Relaxed point defects in Mo4N3 (Imm2)

Each is one defect in a periodic cell, named by the atoms that it adds and removes. Nearby atoms may have rearranged, and its site needn't be the most stable one. Unless it was free, the lattice is the bulk crystal's, which may come from another functional.

Zn in place of one Mo atom (Mo47N36Zn), relaxed in r2SCAN:
84
Lattice="0 -7.0982 -7.4926 8.5649 7.0982 0 17.1298 14.1965 14.9853" pbc="T T T"
Mo 1.419 -4.977 -6.195
Mo 5.719 0 -4.898
N 2.855 -2.125 -4.594
N 5.716 -2.132 -4.599
N 8.565 2.135 -4.598
Mo 9.996 3.554 -3.739
N 4.292 0 -3.291
N 7.144 0 -3.289
Mo 2.866 -1.457 -2.458
Mo 5.723 -1.443 -2.459
Mo 5.723 1.443 -2.459
Mo 8.565 1.445 -2.441
Mo 7.133 3.555 -1.121
Mo 9.997 3.555 -1.121
N 4.288 1.431 -0.857
N 10.055 5.656 -0.869
N 12.853 5.667 -0.857
N 7.138 1.417 -0.843
N 9.991 1.417 -0.843
Mo 2.91 0 -0.032
Mo 5.696 0 0
Zn 8.565 7.098 0.016
N 5.707 3.552 0.472
N 8.565 3.567 0.476
N 11.423 3.552 0.472
Mo 4.279 2.106 1.291
Mo 7.137 2.096 1.301
Mo 9.993 2.096 1.301
Mo 7.146 4.977 1.298
Mo 9.984 4.977 1.298
Mo 12.844 4.993 1.291
Mo 8.565 7.098 2.621
Mo 11.411 7.098 2.595
Mo 14.275 7.098 2.616
N 8.565 4.963 2.895
N 11.414 4.966 2.894
N 14.275 4.973 2.899
N 11.414 9.231 2.894
N 14.275 9.223 2.899
N 17.13 9.221 2.918
Mo 12.847 10.647 3.751
Mo 15.699 10.643 3.754
Mo 18.561 10.643 3.754
N 9.986 7.098 4.204
N 12.838 7.098 4.201
N 15.71 7.098 4.226
Mo 14.263 5.641 5.035
Mo 11.406 5.655 5.033
Mo 11.406 8.542 5.033
Mo 14.263 8.555 5.035
Mo 8.565 5.653 5.051
Mo 17.13 8.519 5.079
Mo 12.847 10.647 6.359
Mo 15.698 10.641 6.372
Mo 18.562 10.641 6.372
N 12.842 8.529 6.635
N 15.639 8.54 6.623
N 18.62 8.54 6.623
N 15.703 12.78 6.65
N 18.556 12.78 6.65
N 21.407 12.766 6.635
Mo 11.434 7.098 7.492
Mo 14.219 7.098 7.461
Mo 17.13 14.196 7.51
N 14.272 10.644 7.964
N 17.13 10.63 7.968
N 19.988 10.644 7.964
Mo 12.851 9.204 8.784
Mo 15.711 9.219 8.79
Mo 15.702 12.101 8.793
Mo 18.558 12.101 8.793
Mo 21.416 12.091 8.784
Mo 17.13 14.196 10.119
Mo 19.985 14.196 10.109
N 17.13 12.074 10.411
N 19.984 16.322 10.391
N 22.846 16.329 10.387
Mo 21.412 17.746 11.243
Mo 24.264 17.75 11.246
N 18.549 14.196 11.719
Mo 19.996 15.653 12.528
Mo 17.13 12.776 12.572
Mo 21.412 17.746 13.851
N 24.204 19.853 14.116

Zn in place of one N atom (Mo48N35Zn), relaxed in r2SCAN:
84
Lattice="0 -7.0982 -7.4926 8.5649 7.0982 0 17.1298 14.1965 14.9853" pbc="T T T"
Mo 1.558 -5.013 -6.321
Mo 5.718 0.016 -4.884
N 2.909 -2.078 -4.634
N 5.731 -2.12 -4.606
Zn 8.568 2.281 -4.536
Mo 1.679 -3.433 -3.633
N 4.299 0.016 -3.282
N 7.161 -0.006 -3.264
Mo 5.718 -1.442 -2.459
Mo 5.724 1.464 -2.452
Mo 2.883 -1.416 -2.443
Mo 8.568 1.365 -2.302
Mo 7.147 3.552 -1.091
Mo 9.988 3.552 -1.091
Mo 12.84 3.552 -1.145
N 4.287 1.428 -0.863
N 12.866 5.68 -0.852
N 7.106 1.409 -0.798
N 10.03 1.41 -0.799
N 10.001 5.679 -0.826
Mo 5.709 -0.004 -0.006
Mo 11.44 7.084 -0.009
N 5.709 3.547 0.468
N 8.568 3.541 0.506
N 11.427 3.547 0.468
Mo 4.309 2.111 1.277
Mo 7.149 2.085 1.312
Mo 9.987 2.085 1.312
Mo 7.14 4.978 1.296
Mo 9.995 4.978 1.295
Mo 12.828 5.001 1.273
Mo 8.568 7.006 2.622
Mo 11.418 7.114 2.609
Mo 14.259 7.107 2.597
N 8.568 4.928 2.909
N 11.404 4.979 2.887
N 14.227 5.02 2.858
N 11.47 9.237 2.875
N 14.295 9.225 2.894
N 17.133 9.213 2.909
Mo 4.33 3.556 3.716
Mo 12.806 3.557 3.716
Mo 15.696 10.639 3.755
Mo 18.568 10.639 3.754
N 9.974 7.093 4.229
N 12.836 7.114 4.21
N 15.689 7.095 4.213
Mo 11.418 5.656 5.033
Mo 14.253 5.682 5.049
Mo 17.133 8.535 5.025
Mo 11.412 8.562 5.041
Mo 14.275 8.552 5.027
Mo 8.567 5.638 5.056
Mo 15.705 10.652 6.354
Mo 18.561 10.651 6.354
N 12.849 8.525 6.63
N 15.713 8.506 6.609
N 18.552 8.506 6.609
N 21.399 12.778 6.641
N 15.701 12.764 6.655
N 18.564 12.763 6.654
Mo 11.424 7.093 7.487
Mo 22.828 14.183 7.483
Mo 17.135 14.146 7.558
N 14.243 10.672 7.941
N 20.022 10.672 7.941
N 17.133 10.603 7.96
Mo 15.579 9.183 8.664
Mo 12.826 9.209 8.77
Mo 15.703 12.085 8.792
Mo 18.562 12.085 8.792
Mo 21.438 12.099 8.766
Mo 17.133 14.173 10.129
Mo 20.006 14.205 10.09
N 17.133 12.025 10.445
N 19.97 16.324 10.387
N 22.796 16.335 10.367
Mo 15.457 10.763 11.351
N 18.576 14.193 11.706
Mo 17.133 12.744 12.535
Mo 19.991 15.649 12.52
Mo 21.426 17.749 13.839
N 24.265 19.875 14.158
Mo 17.131 14.185 14.967
